Relaxed point defects in TlCdCl3 (Pnma)

Each is one defect in a periodic cell, named by the atoms that it adds and removes. Nearby atoms may have rearranged, and its site needn't be the most stable one. Unless it was free, the lattice is the bulk crystal's, which may come from another functional.

Na in place of one Cd atom (Cd11Cl36NaTl12, charge -1), relaxed in r2SCAN+rVV10:
60
Lattice="8.8576 3.9425 0 0 11.8274 0 0 -3.9425 14.7355" pbc="T T T"
Cl 1.433 2.885 0.108
Cl 1.441 6.988 0.115
Cl 1.466 10.843 0.065
Cd 5.838 2.978 0.846
Cd 5.892 6.892 0.816
Cd 5.932 10.852 0.85
Cl 4.229 4.953 1.591
Cl 4.234 8.903 1.568
Cl 4.199 12.791 1.573
Tl 0.707 4.936 2.503
Tl 0.631 0.98 2.562
Tl 0.627 8.884 2.566
Cl 6.988 2.954 3.142
Cl 7.051 6.912 3.105
Cl 7.043 10.841 3.154
Cl 2.595 2.949 4.237
Cl 2.585 6.918 4.234
Cl 2.618 10.837 4.26
Tl 5.069 4.942 4.701
Tl 5.081 8.861 4.738
Tl 5.07 0.984 4.761
Cl 8.646 8.872 5.836
Cl 8.649 4.925 5.856
Cl 8.638 12.815 5.854
Cd 1.507 -0.992 6.54
Cd 1.508 2.959 6.53
Cd 1.491 6.899 6.527
Cl 5.887 2.961 7.287
Cl 5.896 6.893 7.28
Cl 5.883 10.835 7.278
Cl 2.966 4.936 7.449
Cl 2.968 0.987 7.464
Cl 2.97 8.856 7.459
Cd 7.37 4.924 8.208
Cd 7.36 8.869 8.193
Cd 7.339 12.809 8.21
Cl 0.21 -1.01 8.878
Cl 0.22 2.971 8.869
Cl 0.203 6.898 8.883
Tl 3.84 6.89 9.995
Tl 3.748 -0.972 10.061
Tl 3.774 2.954 10.061
Cl 6.264 0.991 10.513
Cl 6.32 4.944 10.508
Cl 6.291 8.845 10.494
Cl 1.798 0.994 11.503
Cl 1.837 4.965 11.59
Cl 1.826 8.826 11.585
Tl 8.153 10.831 12.149
Tl 8.319 2.982 12.172
Tl 8.341 6.885 12.167
Cl 4.665 -1.081 13.208
Cl 4.686 3.061 13.211
Cl 4.649 6.902 13.232
Na 2.965 0.998 13.882
Cd 2.947 4.914 13.908
Cd 2.933 8.89 13.9
Cl 7.366 0.963 14.651
Cl 7.424 4.943 14.692
Cl 7.381 8.896 14.708

Na in place of one Cd atom (Cd11Cl36NaTl12, charge +1), relaxed in r2SCAN+rVV10:
60
Lattice="8.8576 3.9425 0 0 11.8274 0 0 -3.9425 14.7355" pbc="T T T"
Cl 7.451 5.027 0.002
Cl 7.44 8.904 0.038
Cl 1.467 6.947 0.078
Cd 5.962 3.016 0.881
Cd 5.953 10.881 0.935
Cd 5.917 6.972 0.968
Cl 4.176 12.881 1.444
Cl 4.208 8.956 1.578
Cl 4.336 4.951 1.723
Tl 0.649 4.997 2.649
Tl 0.703 8.896 2.552
Tl 0.625 0.987 2.671
Cl 7.086 2.962 3.161
Cl 7.073 6.942 3.235
Cl 7.075 10.884 3.201
Cl 2.578 2.966 4.224
Cl 2.582 6.905 4.23
Cl 2.572 10.888 4.217
Tl 5.042 1.009 4.754
Tl 5.088 4.927 4.788
Tl 5.051 8.888 4.777
Cl 8.626 4.915 5.832
Cl 8.634 12.813 5.835
Cl 8.637 8.861 5.868
Cd 1.466 -1 6.517
Cd 1.473 2.941 6.514
Cd 1.474 6.881 6.511
Cl 5.868 2.93 7.335
Cl 5.903 6.914 7.297
Cl 5.886 10.809 7.295
Cl 2.954 0.965 7.427
Cl 2.961 4.894 7.449
Cl 2.95 8.861 7.421
Cd 7.362 4.924 8.169
Cd 7.38 8.848 8.242
Cd 7.388 12.786 8.16
Cl 0.199 -0.986 8.927
Cl 0.234 2.899 8.926
Cl 0.225 6.888 8.895
Tl 3.843 10.734 9.833
Tl 3.785 2.957 9.864
Tl 3.74 6.865 9.897
Cl 6.14 0.854 10.401
Cl 6.166 4.932 10.424
Cl 6.255 8.875 10.529
Cl 1.825 4.877 11.598
Cl 1.918 8.833 11.553
Tl 7.545 2.803 12.011
Tl 8.081 6.958 12.236
Tl 8.336 10.868 12.157
Cl 1.569 0.32 12.289
Cl 4.712 -0.961 13.243
Cl 4.767 3.143 13.219
Cl 4.831 6.762 13.186
Cd 3.293 8.744 13.67
Cd 2.905 4.938 13.925
Cl 1.302 -0.682 14.01
Na 3.322 1.229 14.116
Cl 1.564 7.052 14.716
Cl 7.414 8.906 14.686
